Relaxed structures from a DFT study of ZrCl4 adsorbed on bare MgO(100)

They can include metastable forms and reference structures, such as a clean host or a free molecule. Learned potentials proposed many of the starting structures, and made any amorphous part.

A slab (Cl4Mg48O48Zr), relaxed in r2SCAN+rVV10 with the first 32 atoms held:
101
Lattice="11.8655 0 0 0 11.8655 0 0 0 25" pbc="T T F"
O 1.464 1.476 5
O 4.431 1.476 5
O 7.397 1.476 5
O 10.364 1.476 5
Mg 2.948 2.96 5.04
Mg 5.915 2.96 5.04
Mg 8.881 2.96 5.04
Mg 11.847 2.96 5.04
O 1.464 4.442 5
O 4.431 4.442 5
O 7.397 4.442 5
O 10.364 4.442 5
Mg 2.948 5.926 5.04
Mg 5.915 5.926 5.04
Mg 8.881 5.926 5.04
Mg 11.847 5.926 5.04
O 1.464 7.408 5
O 4.431 7.408 5
O 7.397 7.408 5
O 10.364 7.408 5
Mg 2.948 8.892 5.04
Mg 5.915 8.892 5.04
Mg 8.881 8.892 5.04
Mg 11.847 8.892 5.04
O 1.464 10.375 5
O 4.431 10.375 5
O 7.397 10.375 5
O 10.364 10.375 5
Mg 2.948 11.859 5.04
Mg 5.915 11.859 5.04
Mg 8.881 11.859 5.04
Mg 11.847 11.859 5.04
Mg 1.465 1.476 7.037
Mg 4.428 1.476 7.142
Mg 7.397 1.476 7.115
Mg 10.367 1.476 7.142
O 5.912 2.96 7.115
O 8.883 2.959 7.115
Mg 1.465 4.439 7.142
Mg 7.397 4.445 7.118
Mg 4.441 4.452 7.116
Mg 10.354 4.452 7.116
O 2.948 5.923 7.115
O 5.919 5.93 7.108
O 8.876 5.93 7.108
O 11.847 5.924 7.115
Mg 1.465 7.409 7.115
Mg 4.434 7.409 7.118
Mg 7.397 7.409 7.11
Mg 10.361 7.409 7.118
O 2.948 8.894 7.115
O 5.919 8.888 7.108
O 8.876 8.888 7.108
O 11.847 8.894 7.115
Mg 1.465 10.378 7.142
Mg 4.441 10.366 7.116
Mg 7.397 10.372 7.118
Mg 10.354 10.366 7.116
O 5.912 11.858 7.115
O 8.883 11.858 7.115
O 0.006 0.017 7.164
O 2.923 0.017 7.164
O 0.006 2.935 7.164
O 2.924 2.935 7.164
O 4.421 1.476 9.217
O 7.397 1.476 9.229
O 10.374 1.476 9.216
Mg 5.931 2.963 9.206
Mg 8.864 2.963 9.205
O 1.465 4.432 9.216
O 7.397 4.443 9.229
O 4.467 4.478 9.199
O 10.328 4.478 9.198
Mg 2.951 5.942 9.205
Mg 5.922 5.933 9.197
Mg 8.873 5.933 9.197
Mg 11.844 5.943 9.205
O 1.465 7.409 9.229
O 4.431 7.409 9.229
O 7.397 7.409 9.228
O 10.364 7.409 9.229
Mg 2.951 8.875 9.205
Mg 5.922 8.884 9.197
Mg 8.873 8.885 9.197
Mg 11.844 8.875 9.206
O 4.466 10.34 9.199
O 10.328 10.34 9.199
O 1.465 10.386 9.217
O 7.397 10.375 9.229
Mg 5.931 11.855 9.205
Mg 8.864 11.855 9.205
Mg 3.058 3.069 9.287
Mg 11.736 3.07 9.289
Mg 3.058 11.748 9.287
Mg 11.737 11.748 9.287
O 1.466 1.475 9.758
Zr 1.464 1.477 11.682
Cl 3.177 3.19 12.015
Cl 11.615 3.192 12.006
Cl 3.177 11.629 12.014
Cl 11.616 11.63 12.014
